Relaxed crystal structures

ZrPdGe (Pnma), relaxed in r2SCAN+rVV10:
{"group": "Pnma", "cell": {"a": 6.683, "b": 3.95, "c": 7.714}, "sites": [["Zr", "4c", 0.0299, 0.25, 0.6847], ["Pd", "4c", 0.1412, 0.25, 0.0613], ["Ge", "4c", 0.7524, 0.25, 0.1228]]}

HfNiPb (F-43m), relaxed in r2SCAN+rVV10:
{"group": "F-43m", "cell": {"a": 6.137}, "sites": [["Hf", "4a", 0, 0, 0], ["Ni", "4c", 0.25, 0.25, 0.25], ["Pb", "4b", 0.5, 0.5, 0.5]]}

HfPdPb (P4mm), relaxed in r2SCAN+rVV10:
{"group": "P4mm", "cell": {"a": 3.308, "c": 11.847}, "sites": [["Hf", "1a", 0, 0, 0], ["Pd", "1b", 0.5, 0.5, 0.1456], ["Hf", "1a", 0, 0, 0.2799], ["Pd", "1b", 0.5, 0.5, 0.4025], ["Pb", "1a", 0, 0, 0.5704], ["Pb", "1b", 0.5, 0.5, 0.8139]]}

HfPtPb (Cmcm), relaxed in r2SCAN+rVV10:
{"group": "Cmcm", "cell": {"a": 3.292, "b": 20.419, "c": 4.206}, "sites": [["Hf", "4c", 0, 0.4267, 0.25], ["Pt", "4c", 0, 0.0432, 0.25], ["Pb", "4c", 0, 0.1853, 0.25]]}

HfPtPb (Cmcm), relaxed in r2SCAN+rVV10:
{"group": "Cmcm", "cell": {"a": 3.491, "b": 17.365, "c": 4.415}, "sites": [["Hf", "4c", 0, 0.427, 0.25], ["Pt", "4c", 0, 0.052, 0.25], ["Pb", "4c", 0, 0.6982, 0.25]]}

HfPdPb (P4/nmm), relaxed in r2SCAN+rVV10:
{"group": "P4/nmm", "origin": 1, "cell": {"a": 4.333, "c": 6.963}, "sites": [["Hf", "2a", 0, 0, 0], ["Pd", "2c", 0, 0.5, 0.2417], ["Pb", "2c", 0, 0.5, 0.6437]]}

HfPdPb (P4mm), relaxed in r2SCAN+rVV10:
{"group": "P4mm", "cell": {"a": 3.344, "c": 35.134}, "sites": [["Hf", "1a", 0, 0, 0], ["Pd", "1b", 0.5, 0.5, 0.0474], ["Hf", "1a", 0, 0, 0.0912], ["Pd", "1b", 0.5, 0.5, 0.1367], ["Hf", "1a", 0, 0, 0.1825], ["Pd", "1b", 0.5, 0.5, 0.2271], ["Hf", "1a", 0, 0, 0.274], ["Pd", "1b", 0.5, 0.5, 0.3206], ["Hf", "1a", 0, 0, 0.3653], ["Pd", "1b", 0.5, 0.5, 0.4127], ["Hf", "1a", 0, 0, 0.4581], ["Pd", "1b", 0.5, 0.5, 0.4983], ["Pb", "1a", 0, 0, 0.5542], ["Pb", "1b", 0.5, 0.5, 0.6328], ["Pb", "1a", 0, 0, 0.7067], ["Pb", "1b", 0.5, 0.5, 0.7841], ["Pb", "1a", 0, 0, 0.8572], ["Pb", "1b", 0.5, 0.5, 0.9379]]}

HfPdPb (Amm2), relaxed in r2SCAN+rVV10:
{"group": "Amm2", "cell": {"a": 3.336, "b": 3.302, "c": 23.646}, "sites": [["Hf", "2a", 0, 0, 0], ["Hf", "2a", 0, 0, 0.1389], ["Pd", "2b", 0.5, 0, 0.4381], ["Pd", "2b", 0.5, 0, 0.5661], ["Pb", "2a", 0, 0, 0.856], ["Pb", "2b", 0.5, 0, 0.73]]}
